Relaxed surfaces of ZnNiF6 (P312)

Miller indices refer to the conventional cell with roughly a = 5.1 Å, c = 4.2 Å. A slab's termination, or an adsorbate's site, needn't be the most stable one. Unless it was free, the lattice is the bulk crystal's, which may come from another functional.

A (0001) slab (18 F, 3 Ni and 3 Zn atoms), relaxed in r2SCAN+rVV10:
24
Lattice="5.0651 0 0 -2.5325 4.3865 0 0 0 25.0212" pbc="T T F"
F 0.687 1.627 6.975
F -1.467 2.978 6.975
F 0.78 4.168 6.975
Zn 0 0 7.973
Ni 0 2.924 7.976
F -0.695 1.624 8.972
F 1.473 2.973 8.972
F -0.778 4.176 8.972
F 0.694 1.625 11.514
F -1.472 2.973 11.514
F 0.778 4.175 11.514
Zn 0 0 12.511
Ni 0 2.924 12.511
F -0.694 1.625 13.507
F 1.472 2.973 13.507
F -0.778 4.175 13.507
F 0.695 1.624 16.049
F -1.473 2.973 16.049
F 0.778 4.176 16.049
Zn 0 0 17.048
Ni 0 2.924 17.045
F -0.687 1.627 18.046
F 1.467 2.978 18.046
F -0.78 4.168 18.046

A (0001) slab (30 F, 5 Ni and 5 Zn atoms), relaxed in r2SCAN+rVV10 with the first 14 atoms held:
40
Lattice="5.0651 0 0 -2.5325 4.3865 0 0 0 34.0695" pbc="T T F"
F -0.694 1.625 13.507
F 1.472 2.973 13.507
F -0.778 4.175 13.507
F 0.694 1.625 16.038
F -1.472 2.973 16.038
F 0.778 4.175 16.038
Zn 0 0 17.035
Ni 0 2.924 17.035
F -0.694 1.625 18.031
F 1.472 2.973 18.031
F -0.778 4.175 18.031
F 0.694 1.625 20.562
F -1.472 2.973 20.562
F 0.778 4.175 20.562
F 0.687 1.627 6.975
F -1.467 2.978 6.975
F 0.78 4.168 6.975
Zn 0 0 7.973
Ni 0 2.924 7.976
F -0.695 1.624 8.972
F 1.473 2.973 8.972
F -0.778 4.176 8.972
F 0.694 1.625 11.514
F -1.472 2.973 11.514
F 0.778 4.175 11.514
Zn 0 0 12.511
Ni 0 2.924 12.511
Zn 0 0 21.559
Ni 0 2.924 21.559
F -0.694 1.625 22.556
F 1.472 2.973 22.556
F -0.778 4.175 22.556
F 0.695 1.624 25.098
F -1.473 2.973 25.098
F 0.778 4.176 25.098
Zn 0 0 26.097
Ni 0 2.924 26.093
F -0.687 1.627 27.095
F 1.467 2.978 27.095
F -0.78 4.168 27.095
